Relaxed point defects in ScAl (Cmcm)

Each is one defect in a periodic cell, named by the atoms that it adds and removes. Nearby atoms may have rearranged, and its site needn't be the most stable one. Unless it was free, the lattice is the bulk crystal's, which may come from another functional.

One Sc vacancy (Al24Sc23, net moment 9.6 μB), relaxed in r2SCAN:
47
Lattice="-10.055 0 0 5.0275 5.5398 8.6747 0 22.1592 17.3493" pbc="T T T"
Sc -5.027 3.775 3.195
Sc -8.42 3.751 3.282
Sc -1.635 3.751 3.282
Al -6.695 4.776 5.405
Al -3.36 4.776 5.405
Al 0 4.773 5.469
Al -6.498 6.31 7.601
Al -3.557 6.31 7.601
Al 0 6.308 7.619
Sc -6.663 9.291 7.562
Sc -3.392 9.291 7.562
Sc 0 9.314 7.649
Sc -1.698 7.293 9.759
Sc 1.698 7.293 9.759
Al -5.027 10.323 9.759
Al -1.79 10.305 9.759
Al 1.79 10.305 9.759
Al -1.749 11.844 11.917
Al 1.749 11.844 11.917
Sc -8.328 14.875 11.89
Sc -1.727 14.875 11.89
Al -5.027 11.818 11.96
Sc -5.027 14.762 11.999
Sc 0 12.864 13.982
Al 0 15.852 14.049
Al -6.695 15.855 14.113
Al -3.36 15.855 14.113
Sc -3.32 12.854 14.166
Sc 3.32 12.854 14.166
Al 0 17.358 16.232
Sc 0 20.301 16.194
Al -6.776 17.384 16.275
Al -3.279 17.384 16.275
Sc -6.754 20.414 16.302
Sc -3.301 20.414 16.302
Sc -5.027 18.355 18.434
Sc -1.639 18.429 18.434
Sc 1.639 18.429 18.434
Al -5.027 21.384 18.434
Al -1.542 21.42 18.434
Al 1.542 21.42 18.434
Al -5.027 22.927 20.573
Al -1.471 22.93 20.591
Al 1.471 22.93 20.591
Sc -3.32 23.933 22.701
Sc 3.32 23.933 22.701
Sc 0 23.944 22.885

One Al vacancy (Al23Sc24, net moment 11.3 μB), relaxed in r2SCAN:
47
Lattice="-10.055 0 0 5.0275 5.5398 8.6747 0 22.1592 17.3493" pbc="T T T"
Sc -8.382 3.795 3.168
Sc -1.673 3.795 3.168
Sc -5.027 3.726 3.343
Al -6.75 4.781 5.421
Al -3.305 4.781 5.421
Al 0 4.773 5.391
Sc 0 9.266 7.5
Al -6.73 6.301 7.596
Al -3.325 6.301 7.596
Al 0 6.295 7.583
Sc -6.7 9.335 7.675
Sc -3.355 9.335 7.675
Sc -5.027 7.226 9.759
Sc -1.679 7.334 9.759
Sc 1.679 7.334 9.759
Al -1.466 10.32 9.759
Al 1.466 10.32 9.759
Al -5.027 11.83 11.922
Al -1.658 11.848 11.935
Al 1.658 11.848 11.935
Sc -8.405 14.831 11.933
Sc -5.027 14.834 11.924
Sc -1.65 14.831 11.933
Sc -3.358 12.87 14.098
Sc 0 12.86 14.131
Sc 3.358 12.87 14.098
Al -6.75 15.861 14.097
Al -3.305 15.861 14.097
Al 0 15.853 14.127
Al -6.685 17.388 16.258
Al -3.37 17.388 16.258
Al 0 17.37 16.271
Sc -6.678 20.371 16.26
Sc -3.377 20.371 16.26
Sc 0 20.373 16.269
Sc -1.676 18.334 18.434
Sc 1.676 18.334 18.434
Sc -5.027 18.461 18.434
Al -5.027 21.421 18.434
Al -1.714 21.367 18.434
Al 1.714 21.367 18.434
Al -5.027 22.914 20.609
Al -1.703 22.921 20.596
Al 1.703 22.921 20.596
Sc 0 23.94 22.737
Sc -3.358 23.949 22.769
Sc 3.358 23.949 22.769
